Relaxed surfaces of Zr3Ru (I-42m)

Miller indices refer to the conventional cell with roughly a = 10.8 Å, c = 5.6 Å. A slab's termination, or an adsorbate's site, needn't be the most stable one. Unless it was free, the lattice is the bulk crystal's, which may come from another functional.

A (110) slab (8 Ru and 24 Zr atoms), relaxed in r2SCAN:
32
Lattice="5.7546 0 0 2.8773 7.5588 0 0 0 28.7259" pbc="T T F"
Zr 4.034 0 7.62
Zr 5.642 2.843 7.947
Zr 2.765 4.716 7.947
Ru 2.886 2.231 8.403
Ru 5.764 5.328 8.403
Zr 1.202 0 8.925
Zr 4.422 1.437 10.536
Zr 1.522 3.078 10.541
Zr 4.4 4.481 10.541
Zr 7.3 6.122 10.536
Zr 1.529 0 11.963
Ru 2.941 2.198 12.799
Ru 5.818 5.361 12.799
Zr 5.837 2.684 13.268
Zr 2.96 4.875 13.268
Zr 4.28 0 13.696
Zr 1.403 0 15.03
Zr 2.96 2.684 15.458
Zr 5.837 4.875 15.458
Ru 5.818 2.198 15.926
Ru 2.941 5.361 15.926
Zr 4.406 0 16.763
Zr 1.545 1.437 18.19
Zr 4.4 3.078 18.185
Zr 7.277 4.481 18.185
Zr 4.422 6.122 18.19
Zr 4.08 0 19.801
Ru 5.764 2.231 20.322
Ru 2.886 5.328 20.322
Zr 2.765 2.843 20.779
Zr 5.642 4.716 20.779
Zr 1.157 0 21.105

A (101) slab (12 Ru and 36 Zr atoms), relaxed in r2SCAN with the first 19 atoms held:
48
Lattice="8.088 0 0 1.0236 8.0229 0 0 0 29.5553" pbc="T T F"
Ru 7.041 6.199 11.921
Zr 1.877 0.299 12.567
Zr 3.535 3.112 12.674
Zr 0.477 3.326 13.259
Ru 6.017 2.352 13.407
Ru 3.095 5.671 13.407
Zr 5.752 7.97 13.555
Zr 5.577 4.911 14.139
Zr 8.578 6.199 14.246
Ru 2.071 1.824 14.892
Zr 7.554 0.884 15.21
Zr 3.428 7.235 15.622
Zr 4.553 1.95 15.94
Zr 2.511 4.27 15.94
Zr 7.542 3.735 16.259
Zr 6.255 6.862 16.671
Ru 4.993 4.397 16.988
Zr 0.854 6.519 17.634
Zr 1.487 1.31 17.741
Zr 3.514 1.928 7.685
Zr 5.538 4.622 7.765
Zr 2.411 5.19 8.232
Ru 5.053 7.471 8.442
Zr 6.718 1.699 8.473
Ru 7.883 4.122 8.555
Zr 7.469 6.681 9.189
Zr 2.547 7.931 9.348
Ru 3.955 3.599 9.608
Zr 1.422 2.678 10.109
Zr 4.423 1.015 10.539
Zr 6.554 3.737 10.857
Zr 4.553 6.087 10.876
Zr 1.511 5.534 11.173
Zr 7.249 0.663 11.518
Zr 6.525 1.547 18.329
Ru 3.989 0.535 18.48
Ru 0.974 3.932 18.574
Zr 3.713 6.147 18.655
Zr 3.509 3.146 19.207
Zr 6.462 4.374 19.332
Ru 0.129 0.007 20.005
Zr 6.58 7.206 20.153
Zr 0.496 2.462 20.738
Zr 1.482 5.525 20.73
Zr 2.657 0.262 20.902
Zr 5.385 1.962 21.311
Zr 4.469 5.013 21.521
Ru 3.08 2.815 21.825

A (100) slab (8 Ru and 24 Zr atoms), relaxed in r2SCAN:
32
Lattice="5.7546 0 0 0 10.6898 0 0 0 25.6898" pbc="T T F"
Ru 0.175 7.534 7.743
Zr 2.521 6.668 7.769
Zr 1.521 9.673 8.547
Zr 4.366 0.83 8.602
Zr 5.566 5.337 9.034
Zr 4.366 8.369 9.639
Zr 1.411 2.194 9.686
Ru 2.879 5.182 9.756
Ru 0.06 10.685 10.484
Zr 1.47 7.456 10.645
Zr 4.29 3.008 10.746
Zr 2.936 10.652 11.256
Zr 1.413 4.304 11.761
Zr 4.389 6.355 11.853
Ru 2.881 8.494 12.839
Zr 0.079 9.14 12.838
Zr 0.079 1.55 12.852
Ru 2.881 2.196 12.851
Zr 4.389 4.334 13.836
Zr 1.413 6.386 13.929
Zr 2.936 0.038 14.433
Zr 4.29 7.682 14.944
Zr 1.47 3.234 15.045
Ru 0.06 0.005 15.206
Ru 2.879 5.508 15.934
Zr 1.411 8.496 16.003
Zr 4.366 2.321 16.051
Zr 5.566 5.353 16.656
Zr 1.521 1.017 17.143
Zr 4.366 9.86 17.088
Ru 0.175 3.156 17.947
Zr 2.521 4.022 17.92

A (112) slab (16 Ru and 48 Zr atoms), relaxed in r2SCAN with the first 26 atoms held:
64
Lattice="8.088 0 0 0 15.1177 0 0 0 25.1381" pbc="T T F"
Zr 7.554 1.437 10.816
Zr 7.542 4.475 10.849
Zr 7.542 10.642 10.849
Zr 7.554 13.68 10.816
Zr 4.553 2.687 11.147
Zr 4.553 12.431 11.147
Zr 0.854 7.559 11.212
Ru 4.993 5.343 11.315
Ru 4.993 9.775 11.315
Zr 2.404 0 11.765
Zr 3.705 7.559 12.26
Zr 5.231 0 12.878
Ru 1.047 5.343 12.891
Ru 1.047 9.775 12.891
Zr 1.487 2.687 13.059
Zr 1.487 12.431 13.059
Zr 6.518 3.084 13.538
Zr 6.531 6.122 13.505
Zr 6.531 8.996 13.505
Zr 6.518 12.034 13.538
Zr 3.53 4.872 13.836
Zr 3.53 10.246 13.836
Zr 7.918 0 13.901
Ru 3.97 2.216 14.004
Ru 3.97 12.902 14.004
Zr 1.381 7.559 14.454
Ru 2.922 5.148 7.731
Ru 2.922 9.969 7.731
Zr 6.705 0 7.877
Zr 3.701 2.458 7.934
Zr 3.701 12.66 7.934
Zr 0.526 3.092 8.215
Zr 0.526 12.025 8.215
Zr 0.455 6.131 8.403
Zr 0.455 8.987 8.403
Zr 5.281 5.096 8.502
Zr 5.281 10.021 8.502
Zr 1.581 0 8.608
Ru 6.073 2.513 8.762
Ru 6.073 12.605 8.762
Zr 3.256 7.559 8.968
Zr 4.607 0 9.697
Ru 2.068 2.155 10.109
Ru 2.068 12.962 10.109
Zr 6.194 7.559 10.243
Zr 2.508 4.871 10.351
Zr 2.508 10.247 10.351
Zr 2.695 0 14.921
Zr 4.266 7.559 15.521
Ru 0.187 2.152 15.66
Zr 0.49 4.865 15.652
Zr 0.49 10.252 15.652
Ru 0.187 12.966 15.66
Zr 5.667 1.438 16.019
Zr 5.667 13.68 16.019
Zr 5.518 4.53 16.197
Zr 5.518 10.588 16.197
Zr 7.056 7.559 16.274
Zr 2.713 2.817 16.416
Ru 2.971 5.393 16.443
Ru 2.971 9.725 16.443
Zr 2.713 12.301 16.416
Zr 0.315 0 16.993
Zr 1.678 7.559 17.44

A (001) slab (16 Ru and 48 Zr atoms), relaxed in r2SCAN:
64
Lattice="10.6898 0 0 0 10.6898 0 0 0 26.6331" pbc="T T F"
Zr 2.043 2.043 7.778
Zr 8.647 8.647 7.778
Zr 9.618 1.072 7.959
Zr 1.072 9.618 7.959
Ru 3.288 0.281 9.028
Ru 0.281 3.288 9.028
Ru 10.409 7.402 9.028
Ru 7.402 10.409 9.028
Zr 5.694 1.532 9.089
Zr 9.158 4.996 9.089
Zr 1.532 5.694 9.089
Zr 4.996 9.158 9.089
Zr 1.016 1.016 10.511
Zr 8.527 2.163 10.456
Zr 3.196 3.196 10.528
Zr 6.355 4.335 10.55
Zr 4.335 6.355 10.55
Zr 7.493 7.493 10.528
Zr 2.163 8.527 10.456
Zr 9.674 9.674 10.511
Ru 5.365 2.215 11.802
Ru 8.475 5.325 11.802
Ru 2.215 5.365 11.802
Ru 5.325 8.475 11.802
Zr 3.792 0.027 11.875
Zr 0.027 3.792 11.875
Zr 10.662 6.897 11.875
Zr 6.897 10.662 11.875
Zr 9.661 1.028 13.233
Zr 7.563 3.127 13.235
Zr 3.127 7.563 13.235
Zr 1.028 9.661 13.233
Zr 2.218 2.218 13.398
Zr 4.317 4.317 13.4
Zr 6.373 6.373 13.4
Zr 8.472 8.472 13.398
Ru 3.13 0.02 14.832
Zr 5.372 1.552 14.758
Ru 0.02 3.13 14.832
Zr 9.137 5.317 14.758
Zr 1.552 5.372 14.758
Ru 10.67 7.56 14.832
Zr 5.317 9.137 14.758
Ru 7.56 10.67 14.832
Zr 1.01 1.01 16.083
Zr 8.541 2.148 16.105
Zr 6.361 4.329 16.123
Zr 4.329 6.361 16.123
Zr 2.148 8.541 16.105
Zr 9.68 9.68 16.083
Zr 3.182 3.182 16.177
Zr 7.508 7.508 16.177
Zr 3.813 0.349 17.544
Zr 0.349 3.813 17.544
Zr 10.341 6.877 17.544
Zr 6.877 10.341 17.544
Ru 5.626 2.057 17.605
Ru 8.633 5.064 17.605
Ru 2.057 5.626 17.605
Ru 5.064 8.633 17.605
Zr 4.273 4.273 18.674
Zr 6.417 6.417 18.674
Zr 7.387 3.302 18.855
Zr 3.302 7.387 18.855

A (210) slab (20 Ru and 60 Zr atoms), relaxed in r2SCAN:
80
Lattice="5.7546 0 0 0 23.9032 0 0 0 26.1263" pbc="T T F"
Ru 0.097 3.519 7.645
Zr 1.329 5.662 7.712
Zr 4.349 20.234 7.738
Zr 2.788 10.633 7.909
Zr 2.881 3.003 8.032
Ru 5.743 11.38 8.157
Zr 4.537 13.506 8.186
Zr 1.416 18.572 8.214
Zr 1.367 21.869 8.358
Zr 5.628 8.887 8.518
Ru 2.883 0.415 8.562
Zr 0.156 1.034 8.74
Zr 4.304 17.338 8.696
Zr 4.225 5.98 8.871
Ru 2.869 8.422 9.016
Zr 1.357 15.736 9.227
Ru 2.805 20.201 9.75
Zr 1.614 12.905 9.892
Zr 4.243 22.609 9.953
Zr 0.116 3.764 10.161
Ru 2.961 4.348 10.403
Zr 1.436 6.721 10.444
Zr 4.383 11.318 10.454
Zr 5.674 19.904 10.481
Zr 2.979 1.691 10.81
Zr 4.11 14.788 10.75
Zr 1.517 10.023 10.87
Ru 5.672 17.168 10.92
Zr 2.736 17.77 11.237
Zr 1.364 22.94 11.231
Ru 0.106 1.374 11.406
Zr 4.4 8.459 11.415
Zr 4.444 5.778 12.348
Ru 5.725 12.901 12.252
Zr 1.238 15.226 12.427
Zr 2.878 20.564 12.567
Ru 0.014 21.179 12.848
Zr 1.588 4.232 12.85
Zr 2.834 12.586 12.867
Zr 4.342 23.488 12.876
Zr 4.466 2.939 13.276
Zr 1.465 7.586 13.25
Ru 2.891 9.895 13.278
Zr 5.711 18.488 13.259
Zr 0 10.51 13.559
Zr 4.115 15.848 13.699
Zr 1.567 1.393 13.778
Ru 2.847 18.173 13.874
Ru 2.983 5.796 14.72
Zr 1.522 22.615 14.711
Zr 4.241 8.134 14.896
Zr 5.613 13.304 14.889
Ru 2.795 13.906 15.206
Zr 0.102 5.48 15.316
Zr 4.394 21.051 15.256
Zr 1.233 16.286 15.376
Zr 2.797 11.17 15.646
Zr 4.313 0.45 15.682
Ru 0.084 2.823 15.723
Zr 1.506 19.756 15.673
Zr 2.993 3.407 15.965
Zr 1.366 8.465 16.173
Zr 4.491 18.169 16.235
Ru 5.682 10.873 16.376
Zr 4.235 15.338 16.9
Ru 5.746 22.652 17.111
Zr 1.348 1.191 17.256
Zr 3.033 6.137 17.386
Zr 1.426 13.736 17.43
Ru 0.006 6.756 17.564
Zr 2.751 22.187 17.608
Zr 4.244 9.205 17.769
Zr 4.293 12.502 17.912
Zr 1.66 17.568 17.94
Ru 2.866 19.694 17.97
Zr 0.004 4.168 18.094
Zr 5.665 20.441 18.217
Zr 4.206 1.509 18.415
Zr 1.472 10.84 18.388
Ru 2.974 3.652 18.481

A (211) slab (12 Ru and 36 Zr atoms), relaxed in r2SCAN with the first 16 atoms held:
48
Lattice="8.088 0 0 -3.0708 11.0552 0 0 0 25.6076" pbc="T T F"
Zr 2.336 7.016 11.177
Zr -0.49 5.124 11.375
Zr 3.535 0.572 11.816
Zr 5.187 7.781 11.894
Zr 2.511 4.029 12.06
Ru 4.993 5.04 12.363
Zr -0.214 8.527 12.593
Ru 6.017 0.94 12.806
Zr -2.537 11.015 12.954
Ru 1.047 6.191 13.441
Zr 2.613 9.34 13.354
Zr -0.477 3.023 13.569
Ru 2.071 2.09 13.884
Zr 4.553 3.102 14.187
Zr -1.501 5.937 14.392
Zr 3.53 6.558 14.43
Zr 1.358 1.586 7.746
Zr 4.334 3.171 7.714
Zr 2.7 7.764 8.288
Zr 4.313 0.179 8.453
Zr -0.919 3.827 8.453
Ru 7.033 1.243 8.746
Zr 1.733 4.778 9.119
Ru 4.943 8.157 9.248
Zr -0.447 7.343 9.304
Ru 3.001 2.321 9.599
Zr 4.658 5.491 9.684
Zr -1.541 10.268 9.825
Ru 1.095 9.304 10.099
Zr 3.522 10.257 10.453
Zr 0.497 2.034 10.751
Zr 5.565 2.634 10.755
Zr 0.301 10.905 14.869
Zr 5.485 9.069 15.081
Zr 1.464 4.46 15.541
Zr 6.113 0.661 15.665
Zr 0.518 7.857 15.736
Zr 0.829 1.314 16.105
Ru 2.933 8.961 16.348
Ru 4.128 4.867 16.391
Zr 6.563 3.74 16.716
Zr 3.539 2.267 16.944
Ru -1.111 9.984 16.967
Ru 0.002 5.807 17.245
Zr 5.777 6.986 17.213
Zr 2.689 6.646 17.712
Zr 1.24 10.201 17.862
Zr 4.589 9.867 18.03

A (411) slab (20 Ru and 60 Zr atoms), relaxed in r2SCAN with the first 27 atoms held:
80
Lattice="11.4737 0 0 0.6504 12.1229 0 0 0 26.5342" pbc="T T F"
Zr 3.041 1.122 11.167
Zr 11.292 1.618 11.563
Ru 8.604 5.649 11.943
Ru 1.355 6.006 12.228
Zr 8.19 10.349 12.294
Zr 4.585 10.546 12.451
Zr 5.069 2.891 12.578
Zr 10.354 7.505 12.821
Zr 1.793 3.423 13.002
Zr 6.75 7.701 12.977
Ru 2.11 12.045 13.044
Zr 8.273 1.295 13.143
Zr 1.806 8.542 13.14
Zr 11.115 10.891 13.234
Ru 5.685 0.279 13.329
Zr 3.944 6.051 13.259
Zr 10.185 4.086 13.531
Zr 6.962 4.582 13.926
Ru 4.275 8.613 14.307
Ru 8.5 8.97 14.591
Zr 3.21 1.191 14.658
Zr 11.079 1.387 14.815
Zr 0.739 5.855 14.942
Zr 6.025 10.469 15.185
Zr 2.42 10.665 15.341
Ru 8.604 2.886 15.408
Zr 8.938 6.387 15.366
Ru 9.823 0.057 7.687
Zr 5.268 4.706 7.778
Zr 1.366 4.965 7.852
Zr 2.705 8.813 7.995
Zr 7.29 1.898 8.157
Zr 6.049 7.723 8.337
Zr 3.801 1.892 8.408
Ru 10.74 6.355 8.431
Zr 10.996 9.629 8.408
Zr 10.299 2.616 8.479
Zr 8.274 5.013 8.471
Zr 0.79 0.248 8.587
Ru 3.576 6.489 8.642
Zr 8.006 10.478 8.809
Zr 4.691 10.722 9.308
Ru 1.4 2.805 9.437
Ru 5.629 3.077 9.766
Zr 0.985 7.419 10.047
Zr 8.924 7.578 10.054
Zr 9.321 0.059 10.159
Zr 3.161 4.538 10.419
Zr 10.964 4.796 10.54
Ru 6.482 9.128 10.454
Zr 6.081 0.415 10.657
Zr 6.169 5.7 10.691
Zr 1.85 10.407 10.675
Zr 8.271 3.125 10.854
Zr 3.943 7.955 10.863
Ru 10.649 9.485 10.969
Zr 8.932 11.49 15.543
Zr 6.123 1.665 15.626
Zr 3.962 4.309 15.612
Zr 11.159 8.991 15.671
Ru 1.342 3.27 15.914
Zr 5.842 7.01 15.914
Zr 2.649 7.562 16.329
Ru 11.524 11.648 16.736
Zr 10.334 4.162 16.864
Ru 4.254 11.893 16.999
Zr 7.963 8.822 17.2
Zr 6.811 4.249 17.262
Zr 1.22 1.21 17.547
Zr 8.729 1.503 17.584
Ru 4.301 5.814 17.675
Zr 4.588 9.343 17.659
Zr 4.111 2.284 17.841
Zr 10.836 7.184 17.801
Zr 1.948 4.786 17.93
Ru 8.561 6.201 17.9
Zr 6.85 11.808 18.009
Zr 1.565 9.863 18.102
Zr 10.023 10.525 18.404
Ru 6.513 2.097 18.777

A (301) slab (16 Ru and 48 Zr atoms), relaxed in r2SCAN with the first 24 atoms held:
64
Lattice="10.6898 0 0 5.3449 10.1528 0 0 0 27.1922" pbc="T T F"
Zr 7.525 7.864 11.751
Zr 10.69 9.339 11.918
Zr 11.706 4.152 11.979
Zr 3.8 2.446 12.118
Zr 6.89 2.446 12.118
Zr 1.016 0.741 12.258
Zr 5.345 5.706 12.319
Zr 12.87 7.181 12.486
Zr 13.854 10.146 13.164
Ru 5.345 8.503 13.268
Ru 3.134 4.893 13.633
Ru 7.556 4.893 13.633
Zr 9.673 6.703 13.559
Zr 9.673 3.082 13.707
Ru 5.345 1.282 13.998
Zr 8.509 9.792 14.102
Zr 2.18 2.604 14.78
Zr 5.345 4.079 14.947
Zr 11.706 9.044 15.009
Zr 6.89 7.339 15.148
Zr 14.489 7.339 15.148
Zr 10.69 0.446 15.349
Zr 11.706 5.633 15.287
Zr 7.525 1.921 15.515
Zr 4.557 3.958 7.718
Ru 13.043 5.304 7.747
Zr 4.193 7.18 7.715
Zr 8.604 0.117 8.141
Ru 10.582 1.803 8.097
Zr 7.686 3.055 8.77
Zr 10.788 4.652 8.94
Zr 6.399 9.71 9.034
Zr 9.128 7.784 9.23
Zr 12.278 7.762 9.249
Zr 5.303 0.954 9.266
Zr 6.328 6.161 9.347
Zr 2.197 2.476 9.394
Ru 5.494 3.627 10.024
Zr 3.19 5.335 10.16
Ru 7.512 0.068 10.478
Zr 9.766 1.892 10.509
Ru 3.201 0.054 10.556
Zr 15.032 8.341 10.622
Ru 10.657 6.566 10.881
Zr 8.481 4.892 11.075
Zr 8.378 4.833 16.199
Ru 10.724 3.228 16.329
Zr 4.346 1.408 16.591
Zr 9.688 7.905 16.747
Ru 13.894 9.779 16.698
Ru 7.526 9.797 16.89
Zr 3.16 4.585 17.098
Ru 5.386 6.092 17.054
Zr 12.738 7.378 17.682
Zr 1.618 2.015 17.911
Zr 5.293 8.721 17.913
Zr 9.062 2.211 18.044
Zr 6.459 0.005 18.129
Zr 6.21 3.593 18.083
Zr 10.567 5.128 18.33
Zr 7.585 6.628 18.524
Ru 10.316 7.845 19.218
Zr 8.748 9.608 19.18
Ru 8.301 4.287 19.367

A (321) slab (16 Ru and 48 Zr atoms), relaxed in r2SCAN with the first 27 atoms held:
64
Lattice="8.088 0 0 2.9699 15.4245 0 0 0 25.0078" pbc="T T F"
Zr 6.329 15.288 10.614
Ru 3.97 5.087 11.009
Zr 6.211 0.777 11.128
Zr 9.571 10.931 11.247
Zr 5.563 7.292 11.254
Zr 3.504 13.498 11.257
Zr 6.575 4.17 11.387
Zr 4.54 10.319 11.358
Zr 0.809 1.668 11.629
Ru 8.112 6.461 11.782
Zr 2.506 7.516 11.834
Zr 3.636 2.639 12.175
Zr 6.504 12.597 12.184
Ru 8.987 13.651 12.237
Zr 7.528 9.182 12.771
Ru 5.041 15.026 13.009
Zr 1.312 4.551 13.25
Ru 1.923 9.775 13.645
Zr 4.164 5.465 13.764
Zr 4.553 0.194 13.883
Zr 6.575 2.761 13.893
Zr 3.516 11.98 13.889
Zr 4.527 8.858 14.022
Zr 10.58 15.007 13.994
Zr 6.85 6.356 14.265
Ru 6.064 11.149 14.417
Zr 8.547 12.204 14.47
Zr 6.701 15.401 7.626
Ru 8.91 5.559 7.958
Zr 8.493 10.635 8.223
Ru 5.935 0.621 8.478
Zr 7.7 2.708 8.505
Zr 5.459 8.973 8.564
Zr 3.099 11.557 8.734
Zr 6.568 5.619 8.806
Zr 3.439 6.468 8.828
Zr 3.552 15.208 8.846
Ru 2.093 1.766 9.127
Zr 4.519 2.765 9.221
Zr 5.794 12.558 9.165
Zr 8.515 7.787 9.548
Ru 3.026 8.959 9.529
Zr 8.671 13.463 9.509
Zr 1.421 4.531 10.145
Ru 7.033 10.299 10.187
Zr 1.533 1.794 14.836
Zr 1.636 7.275 14.774
Ru 3.952 2.853 15.106
Zr 5.441 13.844 15.433
Ru 8.012 4.27 15.656
Zr 7.429 9.202 15.833
Zr 2.182 10.136 16.246
Ru 8.13 14.432 16.231
Zr 2.344 4.748 16.38
Zr 6.764 1.26 16.474
Zr 4.481 7.271 16.481
Zr 5.482 4.292 16.551
Zr 4.932 10.816 16.705
Zr 10.613 13.41 16.708
Ru 1.028 0.15 16.794
Zr 3.646 1.056 17.051
Zr 7.771 6.456 17.246
Ru 1.882 7.495 17.301
Zr 7.532 12.21 17.303
